Relaxed point defects in CaLaAl3O7 (P21)

Each is one defect in a periodic cell, named by the atoms that it adds and removes. Nearby atoms may have rearranged, and its site needn't be the most stable one. Unless it was free, the lattice is the bulk crystal's, which may come from another functional.

One interstitial He atom (Al6Ca2HeLa2O14), relaxed in r2SCAN with the lattice free:
25
Lattice="-5.1973 0.052 -0.0622 0.01 0.0077 -7.8104 0.0788 -7.815 0.0085" pbc="T T T"
O -3.67 -4.512 -7.234
O -1.675 -6.321 -6.957
La 0.001 -2.52 -7.044
O -4.141 -0.239 -7.047
Al -2.408 -0.125 -6.94
Al -2.575 -5.158 -5.989
O -1.647 -1.075 -5.688
He -0.157 -5.613 -5.267
O -1.658 -3.798 -5.337
O -3.252 -6.168 -4.74
O -4.139 -2.324 -4.74
Al -2.399 -2.327 -4.698
Ca -5.039 -0.076 -4.447
O -1.616 -2.007 -3.157
Al -2.654 -6.321 -3.12
Ca -0.044 -3.733 -3.047
O -0.929 -6.377 -2.923
O -3.486 -7.769 -2.498
O -3.466 -5.082 -2.162
Al -2.592 -1.288 -1.895
O -3.66 -2.538 -1.277
Al -2.811 -4.048 -0.919
O -1.076 -4.017 -0.862
La 0.063 -6.499 -0.75
O -1.558 -0.778 -0.564

One interstitial Cl atom (Al24Ca8ClLa8O56, charge -1), loosely relaxed in r2SCAN:
97
Lattice="0.0742 -7.8075 -7.7961 -0.0742 -7.8075 7.7961 -10.2414 0 -7.8347" pbc="T T T"
O -8.574 -5.89 -12.468
Ca -10.088 -7.731 -12.426
Al -7.797 -6.266 -10.943
O -8.534 -7.796 -10.458
O -8.55 -5.095 -9.89
O -3.039 -7.429 -9.785
Al -7.661 -9.144 -9.74
O -8.657 -2.475 -8.981
O -8.667 -10.276 -8.851
Al -7.871 -11.839 -8.73
Al -7.87 -4.017 -8.71
La -4.996 -6.428 -8.605
O -6.136 -4.022 -8.643
O -6.586 -8.485 -8.493
O -3.563 -4.76 -7.422
O -8.732 -12.404 -7.26
O -8.722 -4.568 -7.257
La -5.042 -10.352 -7.077
O -9.151 -7.983 -6.998
Al -7.415 -7.958 -7.004
O -4.03 -8.047 -6.974
O -9.206 -0.129 -6.971
Al -2.29 -7.913 -6.877
O -6.653 -6.4 -6.744
O -1.56 -6.334 -6.686
Al -7.674 -5.192 -5.996
Al -7.725 -12.945 -5.942
Al -2.639 -5.038 -5.882
O -6.714 -8.983 -5.787
O -6.779 -1.173 -5.738
O -1.612 -8.922 -5.621
O -6.714 -3.847 -5.4
O -6.714 -11.655 -5.296
O -3.708 -3.513 -5.212
O -9.293 -2.385 -4.899
O -9.211 -10.187 -4.834
O -4.093 -10.196 -4.785
Al -7.566 -2.414 -4.754
Al -7.49 -10.152 -4.743
Ca -10.19 -7.692 -4.688
O -3.399 -6.154 -4.718
O -8.616 -5.931 -4.739
Al -2.36 -10.172 -4.649
Ca -4.97 -7.842 -4.593
Cl -4.417 -1.412 -3.634
Ca -5.275 -4.07 -3.467
Ca -0.053 -11.691 -3.283
Ca -5.29 -11.619 -3.256
Ca 0.014 -3.957 -3.33
O -6.781 -9.824 -3.181
Al -7.926 -6.277 -3.177
O -6.14 -13.964 -3.103
Al -2.636 -13.969 -3.101
O -1.658 -9.918 -3.07
O -6.183 -6.297 -3.107
Al -2.708 -6.319 -3.139
O -7.053 -2.438 -3.103
O -1.616 -2.188 -3.07
O -0.981 -6.343 -2.979
O -8.728 -7.76 -2.65
O -3.54 -7.757 -2.495
O -3.47 -12.637 -2.323
O -3.485 -5.051 -2.174
O -8.648 -5.077 -2.126
Al -7.759 -9.048 -1.961
Al -2.547 -9.053 -1.845
Al -2.464 -1.268 -1.812
Al -2.768 -11.825 -0.97
O -3.52 -10.237 -0.998
O -3.423 -2.484 -0.956
O -1.041 -11.902 -0.857
Al -2.764 -4.095 -0.901
La -5.185 -6.425 -0.837
O -6.215 -4.156 -0.788
O -1.045 -4.219 -0.76
La -0.071 -14.204 -0.731
O -6.752 -8.379 -0.671
La 0.006 -6.43 -0.719
O -1.525 -8.419 -0.557
O -1.383 -0.786 -0.461
O -3.602 -4.717 0.557
La -0.036 -2.51 0.743
La -5.111 -10.431 0.786
La -0.008 -10.378 0.793
Al -7.562 -7.95 0.839
O -4.12 -7.932 0.811
Al -2.385 -7.963 0.938
O -6.767 -6.396 1.164
O -1.479 -6.479 1.277
Al -2.522 -5.2 1.877
O -1.776 -9.085 2.115
O -1.358 -11.756 2.514
O -1.643 -3.817 2.497
Ca -5.299 -7.182 2.793
Al -2.385 -10.378 3.146
O -3.439 -6.022 3.112
O -0.975 -6.145 4.672

One interstitial Cl atom (Al24Ca8ClLa8O56, charge +1), loosely relaxed in r2SCAN:
97
Lattice="0.0742 -7.8075 -7.7961 -0.0742 -7.8075 7.7961 -10.2414 0 -7.8347" pbc="T T T"
Cl -10.16 -5.076 -12.77
Al -7.825 -6.284 -10.92
O -6.108 -6.282 -10.911
Ca -10.122 -3.32 -10.673
O -8.581 -7.781 -10.398
O -3.487 -7.762 -10.371
O -8.597 -5.07 -9.935
Al -7.61 -9.096 -9.738
O -8.615 -2.493 -9.054
O -8.634 -10.308 -8.995
Al -7.842 -11.863 -8.794
Al -7.84 -4.054 -8.723
O -6.12 -4.074 -8.726
La -5.085 -6.459 -8.619
O -6.586 -8.485 -8.457
O -8.609 -12.415 -7.297
O -3.633 -4.567 -7.229
O -8.682 -4.484 -7.227
La -10.168 -10.314 -7.141
La -5.067 -10.321 -7.108
O -4.038 -8.108 -7.128
O -9.173 -8.031 -7.083
La -10.197 -2.509 -7.052
O -9.173 -0.22 -7.061
Al -2.318 -8.024 -6.995
Al -7.441 -7.94 -6.992
O -1.69 -6.407 -6.911
O -6.709 -6.364 -6.822
Al -7.553 -12.951 -6.009
Al -2.67 -5.309 -5.973
Al -7.668 -5.186 -5.956
O -6.724 -8.966 -5.789
O -1.608 -9.007 -5.743
O -6.775 -1.235 -5.733
O -1.653 -4.007 -5.272
O -6.692 -3.913 -5.254
O -6.74 -11.633 -5.23
O -8.597 -13.804 -4.779
O -4.093 -10.213 -4.791
O -9.215 -10.024 -4.75
O -8.593 -6.05 -4.759
O -9.237 -2.451 -4.76
O -4.071 -2.489 -4.829
Al -2.37 -10.211 -4.707
Al -7.486 -10.109 -4.712
O -3.44 -6.192 -4.699
Al -7.495 -2.443 -4.69
Ca -10.175 -7.773 -4.631
Ca -5.071 -7.956 -4.395
Ca 0.012 -8.162 -4.208
Ca -0.127 -11.771 -3.263
Ca -5.216 -3.899 -3.259
Al -2.746 -14.104 -3.157
Ca -5.222 -11.661 -3.242
O -1.592 -9.82 -3.177
O -6.69 -9.733 -3.193
Al -7.897 -6.295 -3.176
O -1.654 -2.027 -3.171
Al -2.777 -6.417 -3.099
O -6.753 -2.118 -3.148
O -6.171 -6.331 -3.01
O -1.106 -6.718 -2.805
O -3.647 -7.83 -2.46
O -8.706 -7.749 -2.548
O -8.665 -5.061 -2.196
O -3.481 -12.901 -2.118
O -3.455 -5.123 -2.142
Al -2.552 -9.092 -1.89
Al -7.668 -9.024 -1.928
Al -2.62 -1.282 -1.927
O -3.624 -2.551 -1.262
O -3.563 -10.34 -1.192
Al -2.788 -11.879 -0.895
O -6.193 -4.146 -0.854
Al -2.78 -4.057 -0.945
La -0.013 -14.269 -0.786
O -1.05 -11.891 -0.831
La -5.142 -6.457 -0.764
O -1.043 -4.047 -0.841
La -0.042 -6.452 -0.745
O -1.514 -8.554 -0.568
O -6.673 -8.456 -0.598
O -1.513 -0.781 -0.642
O -3.591 -4.573 0.552
La -5.147 -10.339 0.709
O -4.089 -8.044 0.832
Al -7.524 -7.968 0.885
Al -2.359 -8.007 0.895
O -6.662 -6.466 1.236
O -1.576 -6.452 1.164
Al -2.592 -5.198 1.867
O -1.639 -9.087 2.052
O -1.635 -3.88 2.542
Al -2.43 -10.243 3.096
O -3.55 -5.991 3.085
Ca -5.108 -7.758 3.171
O -1.087 -6.311 4.751

One interstitial Cl atom (Al24Ca8ClLa8O56, charge +3), loosely relaxed in r2SCAN:
97
Lattice="0.0742 -7.8075 -7.7961 -0.0742 -7.8075 7.7961 -10.2414 0 -7.8347" pbc="T T T"
O -8.589 -6.143 -12.602
Ca -10.135 -7.892 -12.302
Al -7.882 -6.341 -11.037
O -6.135 -6.329 -10.987
O -3.557 -7.752 -10.488
O -8.617 -7.791 -10.341
O -8.565 -5.112 -10.001
Al -7.62 -9.087 -9.708
O -8.703 -2.587 -9.042
O -8.585 -10.3 -8.909
La -5.179 -6.419 -8.885
Al -7.84 -4.097 -8.797
La -10.207 -14.236 -8.681
Al -7.878 -11.883 -8.739
O -6.105 -4.213 -8.701
La -10.21 -6.459 -8.581
O -6.534 -8.486 -8.411
O -1.723 -8.194 -8.443
O -8.742 -12.446 -7.296
O -8.627 -4.653 -7.297
O -9.182 -0.322 -7.21
La -5.143 -10.506 -7.051
La -10.217 -10.319 -7.1
La -10.192 -2.585 -7.087
O -9.1 -8.001 -7.009
Al -7.384 -8.039 -6.908
Al -2.176 -7.774 -6.841
O -4.047 -7.471 -6.732
O -6.54 -6.46 -6.636
O -1.262 -6.351 -6.53
Al -7.744 -13.091 -6.001
Al -2.24 -5.037 -5.999
Al -7.66 -5.178 -5.939
O -1.674 -9 -5.782
O -6.741 -1.256 -5.828
O -6.683 -9.063 -5.691
Cl -4.776 -6.44 -5.626
O -6.767 -11.757 -5.349
O -6.657 -3.914 -5.264
O -9.213 -2.461 -4.869
O -4.084 -10.272 -4.786
O -9.258 -10.191 -4.826
O -8.573 -6.028 -4.751
O -3.262 -6.028 -4.791
O -4.062 -2.42 -4.815
Al -7.55 -10.287 -4.734
Al -2.343 -10.216 -4.712
Al -7.481 -2.412 -4.741
Ca -10.136 -7.793 -4.613
Ca -5.239 -8.489 -3.771
Ca -5.206 -11.929 -3.504
Ca -0.06 -11.751 -3.343
Al -2.732 -14.106 -3.222
O -6.823 -10.016 -3.15
O -1.552 -9.82 -3.203
Al -7.842 -6.311 -3.193
Ca -0.063 -3.78 -3.159
Ca -5.242 -3.746 -3.208
O -6.778 -2.041 -3.183
O -6.097 -6.377 -3.073
Al -2.7 -6.307 -3.059
O -1.662 -2.039 -3.063
O -0.992 -6.344 -3.009
O -8.656 -7.784 -2.619
O -3.479 -7.767 -2.485
O -3.486 -12.924 -2.151
O -8.599 -5.076 -2.203
O -3.487 -5.009 -2.203
Al -7.787 -9.142 -1.934
Al -2.459 -9.103 -1.896
Al -2.671 -1.204 -1.928
O -3.538 -10.317 -1.239
O -3.619 -2.434 -1.091
Al -2.75 -11.863 -0.98
O -1.023 -11.925 -0.88
Al -2.787 -4 -0.947
O -6.211 -4.135 -0.844
O -1.061 -4.085 -0.84
O -6.65 -8.544 -0.716
La -5.143 -6.428 -0.732
O -1.462 -8.52 -0.577
O -3.635 -4.588 0.519
O -3.465 -12.349 0.577
La -5.08 -10.351 0.693
Al -7.531 -8.032 0.765
O -4.079 -8.025 0.782
Al -2.343 -7.961 0.873
O -6.763 -6.473 1.044
O -1.584 -6.399 1.096
Al -2.589 -5.175 1.83
O -1.647 -8.957 2.108
O -1.619 -3.864 2.489
O -1.526 -11.591 2.631
Al -2.408 -10.138 3.147
Ca -5.091 -7.819 3.095
O -3.603 -5.894 3.062
O -1.079 -6.301 4.686

One interstitial Cl atom (Al24Ca8ClLa8O56, atomic moments summing to 0.9 μB), loosely relaxed in r2SCAN:
97
Lattice="0.0742 -7.8075 -7.7961 -0.0742 -7.8075 7.7961 -10.2414 0 -7.8347" pbc="T T T"
O -8.576 -5.902 -12.48
Ca -10.066 -7.79 -12.403
Al -7.799 -6.278 -10.952
O -8.541 -7.806 -10.466
O -8.564 -5.113 -9.9
O -3.118 -7.506 -9.836
Al -7.647 -9.134 -9.742
O -8.648 -2.494 -8.976
O -8.645 -10.276 -8.859
Al -7.858 -11.843 -8.74
Al -7.877 -4.044 -8.721
O -6.141 -4.049 -8.655
La -5.018 -6.423 -8.576
O -6.579 -8.469 -8.492
O -8.729 -12.405 -7.275
O -8.722 -4.592 -7.263
O -3.544 -4.608 -7.269
La -10.223 -10.352 -7.077
La -5.037 -10.363 -7.065
O -9.153 -7.99 -7.009
Al -7.416 -7.963 -6.997
O -4.012 -8.031 -6.963
O -9.204 -0.15 -6.982
Al -2.27 -7.98 -6.919
O -6.645 -6.411 -6.721
O -1.529 -6.407 -6.726
Al -7.729 -12.949 -5.952
Al -7.673 -5.195 -5.991
Al -2.514 -5.18 -5.939
O -6.718 -9 -5.787
O -6.771 -1.153 -5.719
O -1.593 -8.948 -5.644
O -6.717 -3.843 -5.405
O -6.701 -11.674 -5.304
O -3.874 -3.142 -5.05
O -9.215 -10.235 -4.851
O -9.281 -2.387 -4.89
O -4.082 -10.203 -4.789
Al -7.49 -10.178 -4.743
Al -2.348 -10.181 -4.661
Ca -10.195 -7.689 -4.684
O -3.441 -6.018 -4.712
O -8.618 -5.947 -4.74
Al -7.553 -2.411 -4.749
Ca -4.97 -7.828 -4.612
Cl -4.396 -1.401 -3.653
Ca -5.343 -4.097 -3.395
Ca -0.052 -11.698 -3.297
Ca -5.259 -11.633 -3.254
Ca 0.01 -3.992 -3.334
O -6.784 -9.847 -3.18
Al -7.923 -6.29 -3.181
O -6.141 -13.987 -3.092
Al -2.663 -13.986 -3.065
O -1.637 -9.913 -3.087
O -6.182 -6.319 -3.1
Al -2.717 -6.282 -3.149
O -7.018 -2.418 -3.104
O -1.576 -2.172 -3.078
O -0.988 -6.319 -3.023
O -8.72 -7.762 -2.619
O -3.534 -7.746 -2.553
O -3.495 -12.711 -2.19
O -8.637 -5.068 -2.147
O -3.5 -5.052 -2.15
Al -7.752 -9.068 -1.955
Al -2.551 -9.044 -1.885
Al -2.439 -1.291 -1.815
O -3.557 -10.226 -1.068
O -3.413 -2.486 -0.956
Al -2.776 -11.793 -0.914
Al -2.767 -4.102 -0.882
La -0.015 -14.219 -0.76
O -1.05 -11.895 -0.823
La -5.177 -6.43 -0.84
O -6.201 -4.161 -0.818
O -1.047 -4.224 -0.766
La -0.004 -6.428 -0.724
O -6.728 -8.439 -0.645
O -1.544 -8.414 -0.581
O -1.357 -0.788 -0.501
O -3.61 -4.71 0.576
La -5.191 -10.352 0.687
La -0.02 -2.537 0.742
Al -7.564 -7.953 0.843
O -4.119 -7.935 0.817
Al -2.382 -7.958 0.922
O -6.772 -6.394 1.134
O -1.498 -6.473 1.281
Al -2.529 -5.195 1.895
O -1.728 -9.058 2.098
O -1.483 -11.757 2.512
O -1.622 -3.829 2.507
Ca -5.304 -7.139 2.781
Al -2.328 -10.316 3.144
O -3.463 -5.959 3.156
O -1.003 -6.171 4.713

One interstitial Cl atom (Al24Ca8ClLa8O56, charge +2, atomic moments summing to 0.9 μB), loosely relaxed in r2SCAN:
97
Lattice="0.0742 -7.8075 -7.7961 -0.0742 -7.8075 7.7961 -10.2414 0 -7.8347" pbc="T T T"
O -8.567 -6.007 -12.528
Ca -10.127 -8.213 -12.159
Al -7.835 -6.291 -10.889
O -6.12 -6.282 -10.896
Ca -10.091 -3.259 -10.645
O -8.608 -7.787 -10.382
O -3.498 -7.744 -10.362
O -8.609 -5.067 -9.913
Al -7.614 -9.101 -9.732
O -8.63 -10.324 -8.993
O -8.609 -2.493 -9.016
Al -7.856 -11.884 -8.763
Al -7.83 -4.054 -8.706
O -6.113 -4.077 -8.717
La -5.077 -6.456 -8.614
O -6.584 -8.493 -8.455
La -10.215 -6.409 -8.483
O -8.651 -12.411 -7.256
La -10.164 -10.315 -7.16
O -8.696 -4.54 -7.227
O -3.627 -4.546 -7.249
La -5.051 -10.333 -7.11
O -4.03 -8.114 -7.123
O -9.162 -8.005 -7.065
La -10.21 -2.52 -7.053
Al -2.309 -8.026 -6.996
Al -7.423 -7.949 -6.987
O -9.192 -0.229 -6.997
O -1.684 -6.406 -6.893
O -6.696 -6.375 -6.801
Al -7.589 -12.962 -5.976
Al -2.69 -5.301 -6
Al -7.655 -5.197 -5.938
O -6.73 -8.992 -5.792
O -1.593 -9.01 -5.752
O -6.768 -1.243 -5.738
O -6.677 -3.921 -5.253
O -6.743 -11.655 -5.218
O -1.672 -4.044 -5.207
O -4.081 -10.211 -4.789
O -9.231 -10.07 -4.779
O -3.526 -6.159 -4.754
Cl 0.011 -5.116 -4.828
O -9.221 -2.474 -4.783
O -4.069 -2.481 -4.831
Al -2.356 -10.203 -4.703
Al -7.497 -10.134 -4.715
O -8.592 -6.052 -4.742
Al -7.479 -2.455 -4.698
Ca -10.202 -7.771 -4.624
Ca -5.092 -7.981 -4.423
Ca -0.108 -11.785 -3.267
Ca -5.226 -11.691 -3.271
Ca -5.218 -3.881 -3.26
Al -2.75 -14.093 -3.153
O -6.711 -9.758 -3.191
O -1.545 -9.795 -3.189
Al -2.874 -6.364 -3.179
Al -7.895 -6.32 -3.16
O -6.757 -2.109 -3.152
O -1.639 -1.972 -3.196
O -1.116 -6.659 -2.998
O -6.166 -6.367 -2.995
O -8.723 -7.779 -2.557
O -3.581 -7.817 -2.518
O -8.662 -5.097 -2.162
O -3.457 -5.109 -2.156
O -3.481 -12.88 -2.124
Al -2.523 -9.088 -1.914
Al -7.664 -9.029 -1.921
Al -2.622 -1.265 -1.936
O -3.606 -2.551 -1.272
O -3.518 -10.304 -1.17
Al -2.776 -11.865 -0.905
Al -2.774 -4.058 -0.949
O -1.033 -4.075 -0.859
La -0.023 -14.285 -0.784
O -1.04 -11.888 -0.834
O -6.205 -4.162 -0.826
La -5.163 -6.446 -0.742
O -6.681 -8.437 -0.597
O -1.497 -8.41 -0.646
O -1.506 -0.783 -0.647
O -3.574 -4.589 0.543
La -5.136 -10.328 0.708
O -4.081 -8.014 0.812
Al -7.536 -7.976 0.892
Al -2.353 -7.983 0.866
O -1.546 -6.449 1.218
O -6.691 -6.47 1.26
Al -2.593 -5.191 1.884
O -1.652 -9.129 1.976
O -1.626 -3.875 2.544
Al -2.43 -10.235 3.088
O -3.564 -5.978 3.092
Ca -5.117 -7.751 3.18
O -1.09 -6.308 4.753
